Relaxed crystal structures

Zr2Re3Fe (R-3m), relaxed in r2SCAN:
{"group": "R-3m", "cell": {"a": 5.217, "c": 12.856}, "sites": [["Zr", "6c", 0, 0, 0.3764], ["Re", "9d", 0.5, 0, 0.5], ["Fe", "3a", 0, 0, 0]]}

Zr2FeCo3 (R-3m), relaxed in r2SCAN:
{"group": "R-3m", "cell": {"a": 5.004, "c": 11.848}, "sites": [["Zr", "6c", 0, 0, 0.3735], ["Co", "9d", 0.5, 0, 0.5], ["Fe", "3a", 0, 0, 0]]}

Zr2FeCo3 (R-3m), relaxed in PBE:
{"group": "R-3m", "cell": {"a": 4.97, "c": 11.741}, "sites": [["Zr", "6c", 0, 0, 0.3735], ["Co", "9d", 0.5, 0, 0.5], ["Fe", "3a", 0, 0, 0]]}

Zr2Fe3Al (R-3m), relaxed in r2SCAN:
{"group": "R-3m", "cell": {"a": 5.037, "c": 12.552}, "sites": [["Zr", "6c", 0, 0, 0.378], ["Fe", "9d", 0.5, 0, 0.5], ["Al", "3a", 0, 0, 0]]}

Zr2V3Fe (R-3m), relaxed in r2SCAN:
{"group": "R-3m", "cell": {"a": 5.262, "c": 12.102}, "sites": [["Zr", "6c", 0, 0, 0.3741], ["V", "9d", 0.5, 0, 0.5], ["Fe", "3a", 0, 0, 0]]}

Zr2V3Co (R-3m), relaxed in r2SCAN:
{"group": "R-3m", "cell": {"a": 5.139, "c": 12.433}, "sites": [["Zr", "6c", 0, 0, 0.374], ["V", "9d", 0.5, 0, 0.5], ["Co", "3a", 0, 0, 0]]}

Zr2V3Mn (R-3m), relaxed in r2SCAN:
{"group": "R-3m", "cell": {"a": 5.262, "c": 12.532}, "sites": [["Zr", "6c", 0, 0, 0.3749], ["V", "9d", 0.5, 0, 0.5], ["Mn", "3a", 0, 0, 0]]}

Zr2FeAl3 (R-3m), relaxed in r2SCAN:
{"group": "R-3m", "cell": {"a": 5.277, "c": 12.677}, "sites": [["Zr", "6c", 0, 0, 0.3733], ["Al", "9d", 0.5, 0, 0.5], ["Fe", "3a", 0, 0, 0]]}

Zr2Re3Co (R-3m), relaxed in r2SCAN:
{"group": "R-3m", "cell": {"a": 5.173, "c": 12.902}, "sites": [["Zr", "6c", 0, 0, 0.376], ["Re", "9d", 0.5, 0, 0.5], ["Co", "3a", 0, 0, 0]]}

Zr2Mo3Co (R-3m), relaxed in r2SCAN:
{"group": "R-3m", "cell": {"a": 5.205, "c": 13.21}, "sites": [["Zr", "6c", 0, 0, 0.3739], ["Mo", "9d", 0.5, 0, 0.5], ["Co", "3a", 0, 0, 0]]}

Zr2VCo3 (R-3m), relaxed in r2SCAN:
{"group": "R-3m", "cell": {"a": 5.105, "c": 11.368}, "sites": [["Zr", "6c", 0, 0, 0.3719], ["Co", "9d", 0.5, 0, 0.5], ["V", "3a", 0, 0, 0]]}

Zr2ReCo3 (C2/m), relaxed in r2SCAN:
{"group": "C2/m", "cell": {"a": 8.749, "b": 4.898, "c": 4.983, "beta": 123.12}, "sites": [["Zr", "4i", 0.3741, 0, 0.6306], ["Re", "2a", 0, 0, 0], ["Co", "2c", 0, 0, 0.5], ["Co", "4e", 0.25, 0.25, 0]]}

Zr2WCo3 (R-3m), relaxed in r2SCAN:
{"group": "R-3m", "cell": {"a": 5.106, "c": 12.017}, "sites": [["Zr", "6c", 0, 0, 0.3714], ["Co", "9d", 0.5, 0, 0.5], ["W", "3a", 0, 0, 0]]}

Zr2V3Fe (R-3m), relaxed in PBE:
{"group": "R-3m", "cell": {"a": 5.224, "c": 12.116}, "sites": [["Zr", "6c", 0, 0, 0.3739], ["V", "9d", 0.5, 0, 0.5], ["Fe", "3a", 0, 0, 0]]}

Zr2V3Mn (R-3m), relaxed in PBE:
{"group": "R-3m", "cell": {"a": 5.273, "c": 11.949}, "sites": [["Zr", "6c", 0, 0, 0.3738], ["V", "9d", 0.5, 0, 0.5], ["Mn", "3a", 0, 0, 0]]}
